Relaxed structures from a DFT study of the ligand transfer F* + AlCl(CH3)2 → CH3* + AlFCl(CH3), which hands CH3 to a top Y atom (originally bonded to 8 F) on YF3(010)

They can include metastable forms and reference structures, such as a clean host or a free molecule. Learned potentials proposed many of the starting structures, and made any amorphous part.

A slab (AlC2ClF108H6Y36), relaxed in r2SCAN+rVV10 with the first 36 atoms held:
154
Lattice="13.0249 0 0 4.3416 12.7437 0 0 0 27.5" pbc="T T F"
F 1.567 1.014 6
F 5.909 1.014 6
F 10.25 1.014 6
F 4.946 4.2 6
F 9.287 4.2 6
F 13.629 4.2 6
F 5.909 7.386 6
F 10.25 7.386 6
F 14.592 7.386 6
F 4.946 10.572 6
F 9.287 10.572 6
F 13.629 10.572 6
F 3.89 0.137 7.216
F 8.231 0.137 7.216
F 12.573 0.137 7.216
F 2.623 3.323 7.216
F 6.965 3.323 7.216
F 11.306 3.323 7.216
F 3.889 6.509 7.216
F 8.231 6.509 7.216
F 12.573 6.509 7.216
F 6.965 9.695 7.216
F 11.306 9.695 7.216
F 15.648 9.695 7.216
Y 4.694 2.387 7.258
Y 9.035 2.386 7.258
Y 13.377 2.387 7.258
Y 6.161 5.572 7.258
Y 10.502 5.572 7.258
Y 14.844 5.572 7.258
Y 4.694 8.758 7.258
Y 9.035 8.758 7.258
Y 13.377 8.758 7.258
Y 6.161 11.944 7.258
Y 10.502 11.944 7.258
Y 14.844 11.944 7.258
F 1.616 1.059 8.571
F 5.963 1.06 8.573
F 10.302 1.061 8.572
F 4.896 4.244 8.572
F 9.238 4.24 8.581
F 13.578 4.241 8.57
F 5.963 7.425 8.572
F 10.304 7.43 8.568
F 14.641 7.426 8.572
F 4.892 10.616 8.568
F 9.232 10.614 8.57
F 13.574 10.617 8.57
F 3.818 2.144 9.389
F 8.166 2.145 9.409
F 12.498 2.143 9.398
F 2.692 5.325 9.39
F 7.041 5.321 9.402
F 11.382 5.33 9.383
F 3.819 8.51 9.381
F 8.168 8.506 9.393
F 12.505 8.517 9.383
F 7.032 11.701 9.387
F 11.372 11.701 9.393
F 15.715 11.703 9.385
Y 2.459 0.835 10.685
Y 6.803 0.836 10.693
Y 11.135 0.834 10.691
F 1.787 3.047 10.688
F 6.139 3.047 10.69
F 10.472 3.054 10.698
Y 4.057 4.019 10.686
Y 8.397 4.01 10.722
Y 12.738 4.016 10.68
F 4.718 6.229 10.684
F 9.07 6.224 10.701
F 13.396 6.232 10.686
Y 2.463 7.201 10.683
Y 6.806 7.195 10.689
Y 11.15 7.214 10.664
F 6.139 9.412 10.674
F 10.48 9.423 10.678
F 14.818 9.415 10.677
Y 4.051 10.388 10.672
Y 8.387 10.39 10.682
Y 12.734 10.395 10.683
F 4.711 12.611 10.685
F 9.059 12.603 10.687
F 13.397 12.606 10.679
F 3.826 2.142 11.97
F 8.149 2.138 12.017
F 12.474 2.156 11.999
F 2.686 5.317 11.977
F 7.046 5.325 11.997
F 11.353 5.325 11.955
F 3.826 8.506 11.961
F 8.161 8.513 11.979
F 12.51 8.513 11.968
F 7.023 11.699 11.966
F 11.38 11.705 11.987
F 15.71 11.688 11.959
F 10.275 1.042 12.798
F 1.617 1.083 12.788
F 5.963 1.06 12.809
F 4.899 4.244 12.798
F 13.543 4.255 12.807
F 5.963 7.418 12.795
F 14.652 7.423 12.793
F 10.313 7.454 12.781
F 4.891 10.608 12.776
F 9.235 10.612 12.795
F 13.574 10.615 12.792
F 9.224 4.209 12.9
Y 10.548 5.616 14.048
F 3.86 0.128 14.119
F 12.617 0.105 14.081
Y 4.667 2.38 14.108
Y 13.349 2.388 14.123
F 2.592 3.312 14.13
Y 6.155 5.574 14.145
Y 14.857 5.564 14.112
F 8.238 6.521 14.145
F 12.583 6.52 14.121
Y 4.697 8.76 14.094
Y 9.023 8.763 14.111
Y 13.385 8.76 14.105
F 6.96 9.707 14.14
F 15.649 9.671 14.125
Y 10.495 11.94 14.118
Y 14.887 11.912 14.095
Y 6.143 11.953 14.095
F 8.242 0.127 14.196
Y 9.005 2.308 14.205
F 6.976 3.37 14.191
F 11.256 3.357 14.244
F 3.894 6.512 14.152
F 11.309 9.693 14.159
F 10.428 0.97 15.307
F 4.867 4.197 15.347
F 4.923 10.578 15.349
F 1.543 1.024 15.367
F 5.831 0.984 15.358
F 13.621 4.209 15.368
F 5.907 7.425 15.355
F 10.259 7.378 15.357
F 14.588 7.377 15.363
F 9.279 10.565 15.369
F 13.657 10.559 15.363
F 9.304 4.391 15.509
Cl 8.187 2.146 16.937
H 6.363 5.043 16.975
H 7.457 6.438 17.108
Al 8.814 4.246 17.267
C 7.271 5.419 17.46
H 11.267 3.789 17.845
H 10.848 5.458 18.235
C 10.477 4.428 18.254
H 6.995 5.517 18.516
H 10.37 4.156 19.307

A slab (AlC2ClF108H6Y36), relaxed in r2SCAN+rVV10 with the first 36 atoms held:
154
Lattice="13.0249 0 0 4.3416 12.7437 0 0 0 27.5" pbc="T T F"
F 1.567 1.014 6
F 5.909 1.014 6
F 10.25 1.014 6
F 4.946 4.2 6
F 9.287 4.2 6
F 13.629 4.2 6
F 5.909 7.386 6
F 10.25 7.386 6
F 14.592 7.386 6
F 4.946 10.572 6
F 9.287 10.572 6
F 13.629 10.572 6
F 3.89 0.137 7.216
F 8.231 0.137 7.216
F 12.573 0.137 7.216
F 2.623 3.323 7.216
F 6.965 3.323 7.216
F 11.306 3.323 7.216
F 3.889 6.509 7.216
F 8.231 6.509 7.216
F 12.573 6.509 7.216
F 6.965 9.695 7.216
F 11.306 9.695 7.216
F 15.648 9.695 7.216
Y 4.694 2.387 7.258
Y 9.035 2.386 7.258
Y 13.377 2.387 7.258
Y 6.161 5.572 7.258
Y 10.502 5.572 7.258
Y 14.844 5.572 7.258
Y 4.694 8.758 7.258
Y 9.035 8.758 7.258
Y 13.377 8.758 7.258
Y 6.161 11.944 7.258
Y 10.502 11.944 7.258
Y 14.844 11.944 7.258
F 1.616 1.059 8.571
F 5.963 1.06 8.573
F 10.302 1.06 8.572
F 4.896 4.244 8.572
F 9.238 4.24 8.581
F 13.578 4.241 8.57
F 5.963 7.425 8.573
F 10.304 7.43 8.568
F 14.641 7.426 8.572
F 4.892 10.616 8.568
F 9.232 10.614 8.57
F 13.574 10.617 8.57
F 3.818 2.144 9.389
F 8.166 2.145 9.409
F 12.498 2.143 9.398
F 2.692 5.325 9.39
F 7.041 5.321 9.403
F 11.382 5.33 9.383
F 3.818 8.51 9.381
F 8.168 8.506 9.392
F 12.505 8.517 9.383
F 7.032 11.701 9.387
F 11.371 11.701 9.393
F 15.715 11.703 9.385
Y 2.459 0.835 10.684
Y 6.802 0.836 10.693
Y 11.134 0.834 10.691
F 1.787 3.047 10.688
F 6.139 3.048 10.691
F 10.472 3.054 10.699
Y 4.057 4.019 10.686
Y 8.397 4.01 10.722
Y 12.737 4.016 10.679
F 4.718 6.229 10.684
F 9.07 6.224 10.701
F 13.396 6.232 10.686
Y 2.463 7.201 10.683
Y 6.806 7.195 10.689
Y 11.15 7.214 10.664
F 6.139 9.413 10.674
F 10.48 9.423 10.678
F 14.818 9.415 10.677
Y 4.051 10.388 10.672
Y 8.387 10.39 10.682
Y 12.734 10.395 10.683
F 4.711 12.611 10.686
F 9.059 12.603 10.687
F 13.397 12.606 10.679
F 3.825 2.142 11.97
F 8.148 2.138 12.017
F 12.474 2.156 11.999
F 2.686 5.317 11.976
F 7.046 5.325 11.998
F 11.352 5.325 11.954
F 3.826 8.507 11.961
F 8.161 8.513 11.978
F 12.51 8.513 11.968
F 7.023 11.7 11.966
F 11.38 11.705 11.987
F 15.71 11.688 11.958
F 10.275 1.042 12.798
F 1.617 1.083 12.788
F 5.963 1.06 12.809
F 4.899 4.244 12.798
F 13.542 4.255 12.806
F 5.964 7.418 12.795
F 14.652 7.423 12.793
F 10.314 7.455 12.78
F 4.89 10.608 12.776
F 9.235 10.613 12.794
F 13.574 10.615 12.792
F 9.224 4.209 12.899
Y 10.547 5.616 14.047
F 3.859 0.128 14.12
F 12.617 0.105 14.081
Y 4.666 2.38 14.108
Y 13.348 2.387 14.122
F 2.591 3.312 14.13
Y 6.154 5.574 14.145
Y 14.856 5.564 14.111
F 8.237 6.521 14.146
F 12.582 6.521 14.121
Y 4.697 8.761 14.093
Y 9.023 8.763 14.111
Y 13.385 8.76 14.105
F 6.96 9.707 14.141
F 15.649 9.67 14.126
Y 10.495 11.94 14.118
Y 14.887 11.911 14.095
Y 6.143 11.954 14.095
F 8.242 0.127 14.197
Y 9.005 2.308 14.206
F 6.976 3.37 14.192
F 11.255 3.358 14.244
F 3.893 6.511 14.151
F 11.309 9.692 14.158
F 10.429 0.97 15.306
F 4.866 4.196 15.346
F 4.923 10.578 15.348
F 1.543 1.024 15.366
F 5.831 0.984 15.357
F 13.621 4.209 15.368
F 5.906 7.426 15.354
F 10.259 7.377 15.357
F 14.585 7.375 15.364
F 9.279 10.566 15.369
F 13.657 10.559 15.362
F 9.303 4.39 15.509
Cl 8.192 2.144 16.938
H 6.354 5.024 16.986
H 7.44 6.428 17.092
Al 8.812 4.247 17.267
C 7.264 5.412 17.458
H 11.255 3.772 17.873
H 10.863 5.461 18.193
C 10.475 4.439 18.253
H 6.998 5.523 18.515
H 10.359 4.213 19.316

A slab (AlC2ClF108H6Y36), relaxed in r2SCAN+rVV10 with the first 36 atoms held:
154
Lattice="13.0249 0 0 4.3416 12.7437 0 0 0 27.5" pbc="T T F"
F 1.567 1.014 6
F 5.909 1.014 6
F 10.25 1.014 6
F 4.946 4.2 6
F 9.287 4.2 6
F 13.629 4.2 6
F 5.909 7.386 6
F 10.25 7.386 6
F 14.592 7.386 6
F 4.946 10.572 6
F 9.287 10.572 6
F 13.629 10.572 6
F 3.89 0.137 7.216
F 8.231 0.137 7.216
F 12.573 0.137 7.216
F 2.623 3.323 7.216
F 6.965 3.323 7.216
F 11.306 3.323 7.216
F 3.889 6.509 7.216
F 8.231 6.509 7.216
F 12.573 6.509 7.216
F 6.965 9.695 7.216
F 11.306 9.695 7.216
F 15.648 9.695 7.216
Y 4.694 2.387 7.258
Y 9.035 2.386 7.258
Y 13.377 2.387 7.258
Y 6.161 5.572 7.258
Y 10.502 5.572 7.258
Y 14.844 5.572 7.258
Y 4.694 8.758 7.258
Y 9.035 8.758 7.258
Y 13.377 8.758 7.258
Y 6.161 11.944 7.258
Y 10.502 11.944 7.258
Y 14.844 11.944 7.258
F 1.622 1.059 8.57
F 5.96 1.061 8.571
F 10.305 1.06 8.568
F 4.893 4.244 8.574
F 9.239 4.243 8.573
F 13.58 4.244 8.576
F 5.96 7.428 8.572
F 10.303 7.426 8.571
F 14.644 7.425 8.575
F 4.894 10.613 8.571
F 9.236 10.614 8.57
F 13.573 10.616 8.569
F 3.819 2.147 9.398
F 8.163 2.145 9.39
F 12.505 2.151 9.392
F 2.692 5.325 9.401
F 7.038 5.329 9.391
F 11.381 5.323 9.398
F 3.819 8.51 9.392
F 8.165 8.511 9.388
F 12.501 8.511 9.385
F 7.038 11.697 9.384
F 11.37 11.703 9.389
F 15.716 11.695 9.383
Y 2.469 0.827 10.678
Y 6.802 0.84 10.686
Y 11.143 0.829 10.67
F 1.788 3.046 10.701
F 6.133 3.049 10.69
F 10.487 3.05 10.695
Y 4.05 4.022 10.696
Y 8.399 4.021 10.688
Y 12.75 4.028 10.703
F 4.716 6.231 10.695
F 9.066 6.232 10.688
F 13.406 6.23 10.688
Y 2.462 7.197 10.698
Y 6.804 7.205 10.685
Y 11.146 7.201 10.683
F 6.141 9.416 10.68
F 10.483 9.419 10.684
F 14.816 9.413 10.685
Y 4.05 10.385 10.684
Y 8.397 10.388 10.681
Y 12.729 10.392 10.675
F 4.721 12.601 10.673
F 9.056 12.612 10.683
F 13.4 12.605 10.674
F 8.171 2.144 11.972
F 12.52 2.13 11.961
F 3.798 2.152 11.999
F 2.685 5.313 12.005
F 7.032 5.327 11.975
F 11.397 5.332 11.994
F 3.821 8.511 11.979
F 8.178 8.511 11.973
F 12.511 8.508 11.967
F 7.039 11.689 11.968
F 11.371 11.71 11.974
F 15.718 11.698 11.964
F 1.624 1.026 12.785
F 5.952 1.073 12.798
F 10.31 1.054 12.783
F 4.886 4.242 12.811
F 9.24 4.261 12.8
F 5.975 7.439 12.795
F 10.325 7.427 12.802
F 14.647 7.412 12.807
F 4.904 10.606 12.792
F 9.232 10.625 12.792
F 13.565 10.628 12.778
F 13.575 4.236 12.893
F 3.892 0.137 14.149
F 12.571 0.115 14.122
F 8.231 0.151 14.147
Y 13.345 2.301 14.059
Y 4.677 2.394 14.129
Y 9.047 2.391 14.104
F 6.993 3.326 14.135
F 11.289 3.283 14.108
Y 6.185 5.573 14.11
Y 10.519 5.575 14.129
F 3.909 6.524 14.121
Y 4.688 8.754 14.114
Y 9.047 8.763 14.107
Y 13.365 8.774 14.088
F 6.974 9.687 14.148
F 11.293 9.707 14.134
F 15.654 9.736 14.122
Y 6.187 11.909 14.109
Y 14.835 11.942 14.099
Y 10.5 11.958 14.107
F 2.551 3.313 14.234
Y 14.901 5.601 14.197
F 8.252 6.507 14.154
F 12.61 6.468 14.213
F 1.556 0.979 15.349
F 14.61 7.51 15.331
F 13.609 10.583 15.348
F 5.903 1.025 15.368
F 10.269 1.013 15.358
F 5.006 4.187 15.356
F 9.32 4.196 15.38
F 5.917 7.385 15.36
F 10.265 7.407 15.358
F 4.958 10.564 15.369
F 9.282 10.584 15.361
F 13.37 4.09 15.492
Cl 2.572 5.173 16.939
H 12.393 6.691 17.034
Al 13.546 4.395 17.295
H 11.211 5.445 17.455
C 12.235 5.794 17.64
H 1.175 1.934 17.683
H 12.524 2.211 18.16
C 13.525 2.653 18.154
H 12.248 6.119 18.684
H 13.83 2.734 19.202

A slab (CF107H3Y36), relaxed in r2SCAN+rVV10 with the first 36 atoms held:
147
Lattice="13.0249 0 0 4.3416 12.7437 0 0 0 27.5" pbc="T T F"
F 1.567 1.014 6
F 5.909 1.014 6
F 10.25 1.014 6
F 4.946 4.2 6
F 9.287 4.2 6
F 13.629 4.2 6
F 5.909 7.386 6
F 10.25 7.386 6
F 14.592 7.386 6
F 4.946 10.572 6
F 9.287 10.572 6
F 13.629 10.572 6
F 3.89 0.137 7.216
F 8.231 0.137 7.216
F 12.573 0.137 7.216
F 2.623 3.323 7.216
F 6.965 3.323 7.216
F 11.306 3.323 7.216
F 3.889 6.509 7.216
F 8.231 6.509 7.216
F 12.573 6.509 7.216
F 6.965 9.695 7.216
F 11.306 9.695 7.216
F 15.648 9.695 7.216
Y 4.694 2.387 7.258
Y 9.035 2.386 7.258
Y 13.377 2.387 7.258
Y 6.161 5.572 7.258
Y 10.502 5.572 7.258
Y 14.844 5.572 7.258
Y 4.694 8.758 7.258
Y 9.035 8.758 7.258
Y 13.377 8.758 7.258
Y 6.161 11.944 7.258
Y 10.502 11.944 7.258
Y 14.844 11.944 7.258
F 1.619 1.057 8.572
F 5.961 1.058 8.572
F 10.302 1.057 8.572
F 4.893 4.244 8.571
F 9.235 4.243 8.573
F 13.577 4.243 8.572
F 5.961 7.429 8.571
F 10.302 7.429 8.572
F 14.644 7.428 8.572
F 4.893 10.615 8.571
F 9.235 10.615 8.571
F 13.576 10.615 8.571
F 3.82 2.141 9.39
F 8.162 2.144 9.39
F 12.501 2.142 9.391
F 2.692 5.327 9.391
F 7.035 5.327 9.39
F 11.376 5.327 9.389
F 3.82 8.512 9.391
F 8.162 8.514 9.39
F 12.503 8.512 9.391
F 7.035 11.7 9.391
F 11.375 11.7 9.391
F 15.718 11.699 9.39
Y 2.462 0.832 10.685
Y 6.806 0.834 10.686
Y 11.145 0.83 10.686
F 1.794 3.045 10.685
F 6.135 3.047 10.684
F 10.475 3.048 10.693
Y 4.05 4.017 10.685
Y 8.392 4.02 10.687
Y 12.733 4.017 10.685
F 4.718 6.231 10.686
F 9.059 6.231 10.687
F 13.401 6.23 10.688
Y 2.461 7.203 10.686
Y 6.803 7.206 10.684
Y 11.145 7.203 10.687
F 6.136 9.419 10.683
F 10.479 9.419 10.685
F 14.819 9.416 10.684
Y 4.051 10.389 10.685
Y 8.394 10.391 10.685
Y 12.734 10.389 10.685
F 4.719 12.603 10.686
F 9.061 12.605 10.686
F 13.402 12.604 10.684
F 3.821 2.141 11.98
F 8.164 2.149 11.976
F 12.505 2.14 11.978
F 2.691 5.325 11.98
F 7.03 5.327 11.976
F 11.368 5.32 11.975
F 3.819 8.513 11.979
F 8.161 8.516 11.977
F 12.506 8.512 11.978
F 7.035 11.699 11.98
F 11.378 11.702 11.98
F 15.717 11.695 11.977
F 1.622 1.058 12.8
F 5.965 1.06 12.801
F 10.308 1.053 12.797
F 4.894 4.239 12.799
F 13.573 4.24 12.8
F 9.219 4.253 12.828
F 5.96 7.431 12.796
F 10.304 7.432 12.796
F 14.645 7.426 12.8
F 4.895 10.612 12.799
F 9.237 10.618 12.798
F 13.577 10.613 12.799
F 12.577 0.131 14.148
Y 4.693 2.385 14.114
Y 9.048 2.396 14.114
Y 13.374 2.381 14.111
F 11.292 3.319 14.146
Y 6.159 5.572 14.106
Y 10.501 5.565 14.114
Y 14.84 5.57 14.113
F 8.227 6.519 14.143
Y 4.694 8.756 14.113
Y 9.039 8.759 14.11
Y 13.377 8.756 14.112
Y 6.162 11.942 14.112
Y 10.508 11.945 14.113
Y 14.843 11.943 14.112
F 3.889 0.141 14.155
F 8.238 0.132 14.162
F 2.622 3.323 14.158
F 6.974 3.329 14.162
F 3.888 6.507 14.153
F 12.574 6.503 14.154
F 6.967 9.694 14.156
F 11.31 9.696 14.153
F 15.649 9.69 14.154
F 1.564 1.013 15.371
F 5.909 1.015 15.373
F 10.267 1.008 15.37
F 4.949 4.2 15.371
F 13.619 4.193 15.37
F 5.908 7.381 15.371
F 10.245 7.389 15.37
F 14.59 7.382 15.372
F 4.947 10.57 15.371
F 9.291 10.574 15.369
F 13.632 10.568 15.372
C 9.281 4.221 15.923
H 8.427 4.833 16.24
H 9.151 3.276 16.482
H 10.14 4.647 16.479
